Relaxed structures: Ibam SiS2(100) on P42/mnm SnO2(101)

1 cell of SiS2(100) on 2 of SnO2(101), with [001] along [10-1]; the film is strained by +3.8% and +0.1% in the plane and −0.4% along its normal. The learned potential PET-MAD placed the film on the substrate, for up to three pairs of terminations. DFT then relaxed up to 6 Å on each side of the interface, with the rest of the substrate held and the rest of the film rigid, and the same atoms of each slab alone.

The interface (56 O, 28 S, 14 Si and 28 Sn atoms), relaxed in r2SCAN+rVV10:
126
Lattice="0 5.7317 0 -9.5039 0 0 0 0 51.2" pbc="T T F"
O -8.627 0.989 6.505
O -3.876 0.989 6.505
O -8.009 3.851 6.503
O -3.257 3.851 6.503
Sn -7.309 2.227 7.377
Sn -2.557 2.227 7.377
Sn -9.322 5.092 7.377
Sn -4.57 5.092 7.377
O -6.218 0.513 8.075
O -1.466 0.513 8.075
O -5.663 3.379 8.078
O -0.911 3.379 8.078
O -8.049 2.027 9.258
O -3.297 2.027 9.258
O -8.584 4.892 9.259
O -3.832 4.892 9.259
Sn -7.097 0.357 9.984
Sn -2.345 0.357 9.984
Sn -4.784 3.222 9.985
Sn -0.032 3.222 9.985
O -5.679 1.568 10.805
O -0.927 1.568 10.805
O -6.204 4.433 10.803
O -1.452 4.433 10.803
O -8.052 0.232 11.832
O -3.3 0.232 11.832
O -8.58 3.098 11.832
O -3.828 3.098 11.832
Sn -4.752 1.436 12.645
Sn 0 1.436 12.645
Sn -7.128 4.302 12.645
Sn -2.376 4.302 12.645
O -6.204 2.64 13.457
O -1.452 2.64 13.457
O -5.676 5.506 13.457
O -0.923 5.506 13.457
O -8.58 1.306 14.489
O -3.828 1.306 14.489
O -8.052 4.172 14.489
O -3.3 4.172 14.489
Sn -7.128 2.51 15.302
Sn -2.376 2.51 15.302
Sn -4.752 5.376 15.302
Sn 0 5.376 15.302
O -6.204 0.848 16.114
O -1.452 0.848 16.114
O -5.676 3.714 16.114
O -0.923 3.714 16.114
O -8.052 2.38 17.146
O -3.3 2.38 17.146
O -8.58 5.246 17.146
O -3.828 5.246 17.146
Sn -7.128 0.718 17.959
Sn -2.376 0.718 17.959
Sn -4.752 3.584 17.959
Sn 0 3.584 17.959
O -5.676 1.922 18.771
O -0.923 1.922 18.771
O -6.204 4.788 18.771
O -1.452 4.788 18.771
O -8.013 0.593 19.811
O -3.332 0.6 19.794
O -8.548 3.466 19.794
O -3.867 3.458 19.811
Sn -9.478 1.793 20.57
Sn -2.402 4.659 20.57
Sn -4.774 1.813 20.655
Sn -7.106 4.679 20.655
O -0.959 0.153 21.329
O -1.417 3.018 21.329
O -5.625 0.133 21.506
O -6.255 2.999 21.506
O -8.62 1.619 22.421
O -3.261 4.485 22.421
O -3.8 1.752 22.507
O -8.08 4.617 22.507
Sn -0.213 0.018 23.215
Sn -2.163 2.884 23.215
Sn -4.578 0.022 23.31
Sn -7.302 2.888 23.311
O -6.103 1.217 24.138
O -1.553 1.225 24.05
O -5.777 4.083 24.137
O -0.824 4.091 24.051
S -8.363 2.379 25.476
S -3.518 5.245 25.476
Si -6.551 1.361 25.744
Si -5.33 4.226 25.744
S -5.045 2.435 26.804
S -6.836 5.301 26.804
S -2.279 1.02 28.368
S -0.104 3.886 28.364
Si -1.194 2.457 29.528
Si -1.186 5.322 29.528
S -0.043 1.026 30.655
S -2.334 3.892 30.658
S -4.832 1.043 31.109
S -7.055 3.908 31.11
Si -5.944 2.474 32.262
Si -5.944 5.342 32.262
S -7.056 1.043 33.413
S -4.833 3.909 33.412
S -2.303 1.043 33.888
S -0.08 3.909 33.887
Si -1.192 2.476 35.04
Si -1.192 5.34 35.04
S -0.081 1.043 36.19
S -2.304 3.909 36.191
S -4.832 1.043 36.665
S -7.055 3.908 36.666
Si -5.944 2.474 37.818
Si -5.944 5.342 37.818
S -7.056 1.043 38.969
S -4.833 3.909 38.969
S -2.307 1.117 39.484
S -0.086 3.984 39.473
Si -1.193 2.552 40.631
Si -1.189 5.416 40.632
S -0.083 1.12 41.785
S -2.288 3.986 41.797
S -4.834 1.127 42.363
S -7.097 3.991 42.381
Si -5.957 2.558 43.507
Si -5.959 5.425 43.505
S -4.837 3.993 44.647
S -7.063 1.126 44.664

The strained slab of Ibam SiS2(100) alone (28 S and 14 Si atoms), relaxed in r2SCAN+rVV10:
42
Lattice="0 5.7317 0 -9.5039 0 0 0 0 33.6" pbc="T T F"
S -4.848 1.555 7.208
S -7.067 4.422 7.193
Si -5.968 2.986 8.349
Si -5.963 0.12 8.35
S -7.103 1.551 9.482
S -4.844 4.416 9.497
S -2.298 1.397 10.063
S -0.092 4.264 10.07
Si -1.192 2.824 11.227
Si -1.208 5.69 11.227
S -0.094 1.383 12.386
S -2.315 4.25 12.378
S -4.838 1.049 12.861
S -7.061 3.915 12.862
Si -5.95 2.481 14.013
Si -5.95 5.348 14.014
S -7.062 1.049 15.164
S -4.839 3.915 15.164
S -2.309 1.049 15.64
S -0.086 3.915 15.639
Si -1.198 2.482 16.792
Si -1.198 5.347 16.791
S -0.087 1.05 17.942
S -2.31 3.915 17.942
S -4.838 1.049 18.417
S -7.061 3.915 18.418
Si -5.95 2.481 19.57
Si -5.95 5.348 19.57
S -7.062 1.049 20.721
S -4.839 3.915 20.72
S -2.313 1.124 21.236
S -0.092 3.991 21.224
Si -1.199 2.559 22.383
Si -1.195 5.423 22.383
S -0.089 1.126 23.536
S -2.294 3.993 23.549
S -4.84 1.134 24.114
S -7.103 3.997 24.132
Si -5.963 2.564 25.258
Si -5.965 5.431 25.256
S -7.069 1.132 26.415
S -4.843 3.999 26.398
